Relaxed structures: Sb2PTe3

A uniaxial stress strained Sb2PTe3 along [001]. Positive strain is tensile. Indices refer to the conventional cell of the ordered crystal (Cm). The atoms and the rest of the lattice relaxed, so that the only stress is the imposed one.

Sb2PTe3 (Cm), relaxed in r2SCAN+D3(BJ):
{"group": "Cm", "cell": {"a": 49.084, "b": 4.138, "c": 7.201, "beta": 97.88}, "sites": [["P", "2a", 0.0586, 0, 0.0407], ["P", "2a", 0.2406, 0.5, 0.0724], ["P", "2a", 0.3596, 0, 0.7183], ["P", "2a", 0.4407, 0, 0.4515], ["Sb", "2a", 0.0685, 0.5, 0.57], ["Sb", "2a", 0.1409, 0, 0.7994], ["Sb", "2a", 0.152, 0.5, 0.3115], ["Sb", "2a", 0.2331, 0, 0.5693], ["Sb", "2a", 0.2648, 0.5, 0.4163], ["Sb", "2a", 0.267, 0, 0.9434], ["Sb", "2a", 0.349, 0.5, 0.1945], ["Sb", "2a", 0.4296, 0.5, 0.9185], ["Te", "2a", 0.0311, 0, 0.7138], ["Te", "2a", 0.0313, 0.5, 0.172], ["Te", "2a", 0.1017, 0.5, 0.9461], ["Te", "2a", 0.1061, 0, 0.4218], ["Te", "2a", 0.1807, 0.5, 0.6872], ["Te", "2a", 0.185, 0, 0.1631], ["Te", "2a", 0.3178, 0, 0.354], ["Te", "2a", 0.3241, 0.5, 0.8094], ["Te", "2a", 0.391, 0, 0.0528], ["Te", "2a", 0.3928, 0.5, 0.5691], ["Te", "2a", 0.4667, 0.5, 0.3266], ["Te", "2a", 0.4674, 0, 0.7783]]}

Sb2PTe3 (Cm), -1% uniaxial strain along [001], relaxed in r2SCAN+D3(BJ):
{"group": "Cm", "cell": {"a": 49.286, "b": 4.145, "c": 7.129, "beta": 97.23}, "sites": [["P", "2a", 0.0579, 0, 0.0408], ["P", "2a", 0.2408, 0.5, 0.0713], ["P", "2a", 0.3603, 0, 0.722], ["P", "2a", 0.4402, 0, 0.4521], ["Sb", "2a", 0.0686, 0.5, 0.5697], ["Sb", "2a", 0.1403, 0, 0.7987], ["Sb", "2a", 0.1523, 0.5, 0.3093], ["Sb", "2a", 0.2329, 0, 0.5693], ["Sb", "2a", 0.2646, 0.5, 0.416], ["Sb", "2a", 0.2672, 0, 0.9407], ["Sb", "2a", 0.3491, 0.5, 0.199], ["Sb", "2a", 0.4299, 0.5, 0.9206], ["Te", "2a", 0.0307, 0.5, 0.1739], ["Te", "2a", 0.0311, 0, 0.7122], ["Te", "2a", 0.1011, 0.5, 0.947], ["Te", "2a", 0.1064, 0, 0.4207], ["Te", "2a", 0.1801, 0.5, 0.6865], ["Te", "2a", 0.1853, 0, 0.1601], ["Te", "2a", 0.3175, 0, 0.355], ["Te", "2a", 0.3251, 0.5, 0.8104], ["Te", "2a", 0.391, 0, 0.0551], ["Te", "2a", 0.3939, 0.5, 0.567], ["Te", "2a", 0.4666, 0.5, 0.3246], ["Te", "2a", 0.4674, 0, 0.7783]]}

Sb2PTe3 (Cm), -1% uniaxial strain along [001], relaxed in rVV10:
{"group": "Cm", "cell": {"a": 49.137, "b": 4.262, "c": 7.293, "beta": 97.33}, "sites": [["P", "2a", 0.0545, 0, 0.0417], ["P", "2a", 0.2402, 0.5, 0.0719], ["P", "2a", 0.3603, 0, 0.7177], ["P", "2a", 0.4423, 0, 0.4528], ["Sb", "2a", 0.0674, 0.5, 0.571], ["Sb", "2a", 0.14, 0, 0.7996], ["Sb", "2a", 0.1526, 0.5, 0.3106], ["Sb", "2a", 0.2327, 0, 0.5708], ["Sb", "2a", 0.2647, 0.5, 0.4159], ["Sb", "2a", 0.2671, 0, 0.943], ["Sb", "2a", 0.3499, 0.5, 0.1962], ["Sb", "2a", 0.4318, 0.5, 0.9223], ["Te", "2a", 0.0269, 0.5, 0.1764], ["Te", "2a", 0.0287, 0, 0.7095], ["Te", "2a", 0.1001, 0.5, 0.9486], ["Te", "2a", 0.1051, 0, 0.4198], ["Te", "2a", 0.1807, 0.5, 0.6887], ["Te", "2a", 0.1857, 0, 0.1591], ["Te", "2a", 0.3183, 0, 0.3556], ["Te", "2a", 0.3243, 0.5, 0.8083], ["Te", "2a", 0.3924, 0, 0.0534], ["Te", "2a", 0.395, 0.5, 0.5658], ["Te", "2a", 0.4697, 0.5, 0.3214], ["Te", "2a", 0.4698, 0, 0.7801]]}

Sb2PTe3 (Cm), -0.5% uniaxial strain along [001], relaxed in r2SCAN+D3(BJ):
{"group": "Cm", "cell": {"a": 49.178, "b": 4.142, "c": 7.165, "beta": 97.58}, "sites": [["P", "2a", 0.0583, 0, 0.0403], ["P", "2a", 0.2407, 0.5, 0.0718], ["P", "2a", 0.3599, 0, 0.7204], ["P", "2a", 0.4404, 0, 0.4523], ["Sb", "2a", 0.0685, 0.5, 0.5693], ["Sb", "2a", 0.1406, 0, 0.7987], ["Sb", "2a", 0.1521, 0.5, 0.3101], ["Sb", "2a", 0.233, 0, 0.5692], ["Sb", "2a", 0.2647, 0.5, 0.4161], ["Sb", "2a", 0.2671, 0, 0.9421], ["Sb", "2a", 0.349, 0.5, 0.197], ["Sb", "2a", 0.4298, 0.5, 0.9201], ["Te", "2a", 0.031, 0.5, 0.1725], ["Te", "2a", 0.0311, 0, 0.7126], ["Te", "2a", 0.1014, 0.5, 0.946], ["Te", "2a", 0.1062, 0, 0.4207], ["Te", "2a", 0.1804, 0.5, 0.6865], ["Te", "2a", 0.1851, 0, 0.1614], ["Te", "2a", 0.3177, 0, 0.3549], ["Te", "2a", 0.3246, 0.5, 0.8102], ["Te", "2a", 0.391, 0, 0.0544], ["Te", "2a", 0.3933, 0.5, 0.5686], ["Te", "2a", 0.4666, 0.5, 0.3261], ["Te", "2a", 0.4674, 0, 0.7788]]}

Sb2PTe3 (Cm), -0.5% uniaxial strain along [001], relaxed in rVV10:
{"group": "Cm", "cell": {"a": 49.04, "b": 4.257, "c": 7.33, "beta": 97.64}, "sites": [["P", "2a", 0.0547, 0, 0.0412], ["P", "2a", 0.24, 0.5, 0.0722], ["P", "2a", 0.3601, 0, 0.7166], ["P", "2a", 0.4424, 0, 0.4531], ["Sb", "2a", 0.0673, 0.5, 0.571], ["Sb", "2a", 0.1402, 0, 0.7999], ["Sb", "2a", 0.1524, 0.5, 0.3114], ["Sb", "2a", 0.2328, 0, 0.5706], ["Sb", "2a", 0.2647, 0.5, 0.4158], ["Sb", "2a", 0.2671, 0, 0.944], ["Sb", "2a", 0.3499, 0.5, 0.1947], ["Sb", "2a", 0.4318, 0.5, 0.922], ["Te", "2a", 0.027, 0.5, 0.1754], ["Te", "2a", 0.0286, 0, 0.7098], ["Te", "2a", 0.1003, 0.5, 0.948], ["Te", "2a", 0.105, 0, 0.4203], ["Te", "2a", 0.1809, 0.5, 0.6888], ["Te", "2a", 0.1855, 0, 0.1603], ["Te", "2a", 0.3184, 0, 0.3549], ["Te", "2a", 0.3239, 0.5, 0.808], ["Te", "2a", 0.3925, 0, 0.0526], ["Te", "2a", 0.3947, 0.5, 0.5669], ["Te", "2a", 0.4697, 0.5, 0.3224], ["Te", "2a", 0.4699, 0, 0.7802]]}

Sb2PTe3 (Cm), +0.5% uniaxial strain along [001], relaxed in r2SCAN+D3(BJ) (doubtful: the cells may differ in a second way, such as a distortion that only some of them made, so their differences needn't come from the stated change):
{"group": "Cm", "cell": {"a": 48.787, "b": 4.137, "c": 7.236, "beta": 98.4}, "sites": [["P", "2a", 0.0558, 0, 0.0433], ["P", "2a", 0.2412, 0.5, 0.0734], ["P", "2a", 0.3423, 0, 0.6769], ["P", "2a", 0.4306, 0, 0.4444], ["Sb", "2a", 0.0692, 0.5, 0.5741], ["Sb", "2a", 0.1414, 0, 0.8002], ["Sb", "2a", 0.1531, 0.5, 0.3161], ["Sb", "2a", 0.2336, 0, 0.5627], ["Sb", "2a", 0.2663, 0.5, 0.4164], ["Sb", "2a", 0.2664, 0, 0.941], ["Sb", "2a", 0.3605, 0.5, 0.214], ["Sb", "2a", 0.4382, 0.5, 0.9548], ["Te", "2a", 0.0293, 0.5, 0.1679], ["Te", "2a", 0.0309, 0, 0.71], ["Te", "2a", 0.1028, 0.5, 0.9449], ["Te", "2a", 0.1067, 0, 0.4234], ["Te", "2a", 0.182, 0.5, 0.6894], ["Te", "2a", 0.186, 0, 0.1658], ["Te", "2a", 0.3178, 0.5, 0.8112], ["Te", "2a", 0.3193, 0, 0.3409], ["Te", "2a", 0.3956, 0, 0.0682], ["Te", "2a", 0.3974, 0.5, 0.5641], ["Te", "2a", 0.4661, 0.5, 0.3313], ["Te", "2a", 0.4675, 0, 0.7657]]}

Sb2PTe3 (Cm), +0.5% uniaxial strain along [001], relaxed in rVV10 (doubtful: the cells may differ in a second way, such as a distortion that only some of them made, so their differences needn't come from the stated change):
{"group": "Cm", "cell": {"a": 48.857, "b": 4.245, "c": 7.402, "beta": 98.48}, "sites": [["P", "2a", 0.0536, 0, 0.0468], ["P", "2a", 0.2404, 0.5, 0.0722], ["P", "2a", 0.345, 0, 0.6778], ["P", "2a", 0.4324, 0, 0.4498], ["Sb", "2a", 0.0676, 0.5, 0.5729], ["Sb", "2a", 0.1408, 0, 0.7995], ["Sb", "2a", 0.153, 0.5, 0.3152], ["Sb", "2a", 0.2331, 0, 0.5633], ["Sb", "2a", 0.2661, 0.5, 0.4148], ["Sb", "2a", 0.2663, 0, 0.9415], ["Sb", "2a", 0.3601, 0.5, 0.2097], ["Sb", "2a", 0.4393, 0.5, 0.9562], ["Te", "2a", 0.0263, 0.5, 0.1709], ["Te", "2a", 0.0291, 0, 0.7101], ["Te", "2a", 0.1019, 0.5, 0.9449], ["Te", "2a", 0.1054, 0, 0.4206], ["Te", "2a", 0.1823, 0.5, 0.6895], ["Te", "2a", 0.186, 0, 0.1629], ["Te", "2a", 0.3192, 0.5, 0.8096], ["Te", "2a", 0.3199, 0, 0.3423], ["Te", "2a", 0.396, 0, 0.0646], ["Te", "2a", 0.398, 0.5, 0.5637], ["Te", "2a", 0.469, 0.5, 0.3313], ["Te", "2a", 0.4693, 0, 0.7698]]}

Sb2PTe3 (Cm), +1% uniaxial strain along [001], relaxed in r2SCAN+D3(BJ) (doubtful: the cells may differ in a second way, such as a distortion that only some of them made, so their differences needn't come from the stated change):
{"group": "Cm", "cell": {"a": 48.684, "b": 4.135, "c": 7.271, "beta": 98.53}, "sites": [["P", "2a", 0.0559, 0, 0.0692], ["P", "2a", 0.2412, 0.5, 0.4092], ["P", "2a", 0.3422, 0, 0.0077], ["P", "2a", 0.4307, 0, 0.4174], ["Sb", "2a", 0.0691, 0.5, 0.5639], ["Sb", "2a", 0.1416, 0, 0.4825], ["Sb", "2a", 0.1529, 0.5, 0.9888], ["Sb", "2a", 0.2336, 0, 0.9048], ["Sb", "2a", 0.2663, 0.5, 0.1165], ["Sb", "2a", 0.2664, 0, 0.5916], ["Sb", "2a", 0.3604, 0.5, 0.5066], ["Sb", "2a", 0.4381, 0.5, 0.9212], ["Te", "2a", 0.0294, 0.5, 0.8921], ["Te", "2a", 0.0309, 0, 0.3517], ["Te", "2a", 0.103, 0.5, 0.2616], ["Te", "2a", 0.1066, 0, 0.7892], ["Te", "2a", 0.1823, 0.5, 0.6751], ["Te", "2a", 0.1858, 0, 0.2047], ["Te", "2a", 0.3177, 0.5, 0.8251], ["Te", "2a", 0.3192, 0, 0.2975], ["Te", "2a", 0.3956, 0, 0.7225], ["Te", "2a", 0.3974, 0.5, 0.2316], ["Te", "2a", 0.4662, 0.5, 0.6013], ["Te", "2a", 0.4674, 0, 0.1685]]}

Sb2PTe3 (Cm), +1% uniaxial strain along [001], relaxed in rVV10 (doubtful: the cells may differ in a second way, such as a distortion that only some of them made, so their differences needn't come from the stated change):
{"group": "Cm", "cell": {"a": 48.774, "b": 4.241, "c": 7.438, "beta": 98.72}, "sites": [["P", "2a", 0.0536, 0, 0.0458], ["P", "2a", 0.2403, 0.5, 0.0718], ["P", "2a", 0.3448, 0, 0.6777], ["P", "2a", 0.4326, 0, 0.4519], ["Sb", "2a", 0.0675, 0.5, 0.5724], ["Sb", "2a", 0.1409, 0, 0.7989], ["Sb", "2a", 0.1529, 0.5, 0.3149], ["Sb", "2a", 0.2332, 0, 0.5628], ["Sb", "2a", 0.266, 0.5, 0.4141], ["Sb", "2a", 0.2662, 0, 0.9415], ["Sb", "2a", 0.3601, 0.5, 0.2105], ["Sb", "2a", 0.4392, 0.5, 0.9584], ["Te", "2a", 0.0264, 0.5, 0.1695], ["Te", "2a", 0.029, 0, 0.7098], ["Te", "2a", 0.102, 0.5, 0.9434], ["Te", "2a", 0.1053, 0, 0.4206], ["Te", "2a", 0.1824, 0.5, 0.6886], ["Te", "2a", 0.1859, 0, 0.1631], ["Te", "2a", 0.319, 0.5, 0.809], ["Te", "2a", 0.3199, 0, 0.3431], ["Te", "2a", 0.3959, 0, 0.0649], ["Te", "2a", 0.3982, 0.5, 0.5636], ["Te", "2a", 0.4692, 0.5, 0.3322], ["Te", "2a", 0.4693, 0, 0.7715]]}

Sb2PTe3 (Cm), +1% uniaxial strain along [001], other dimensions held, relaxed in r2SCAN+D3(BJ):
{"group": "Cm", "cell": {"a": 49.114, "b": 4.138, "c": 7.273, "beta": 97.94}, "sites": [["P", "2a", 0.0587, 0, 0.0433], ["P", "2a", 0.2404, 0.5, 0.0727], ["P", "2a", 0.3595, 0, 0.7191], ["P", "2a", 0.4409, 0, 0.449], ["Sb", "2a", 0.0689, 0.5, 0.5747], ["Sb", "2a", 0.1413, 0, 0.8003], ["Sb", "2a", 0.152, 0.5, 0.3135], ["Sb", "2a", 0.2333, 0, 0.5688], ["Sb", "2a", 0.2648, 0.5, 0.4146], ["Sb", "2a", 0.2668, 0, 0.9434], ["Sb", "2a", 0.3486, 0.5, 0.1919], ["Sb", "2a", 0.4293, 0.5, 0.9134], ["Te", "2a", 0.0315, 0, 0.7188], ["Te", "2a", 0.0318, 0.5, 0.1742], ["Te", "2a", 0.1022, 0.5, 0.9464], ["Te", "2a", 0.1063, 0, 0.4258], ["Te", "2a", 0.1809, 0.5, 0.6862], ["Te", "2a", 0.1848, 0, 0.1643], ["Te", "2a", 0.3177, 0, 0.352], ["Te", "2a", 0.3238, 0.5, 0.8105], ["Te", "2a", 0.3907, 0, 0.0487], ["Te", "2a", 0.3923, 0.5, 0.5695], ["Te", "2a", 0.4666, 0.5, 0.3246], ["Te", "2a", 0.4671, 0, 0.774]]}
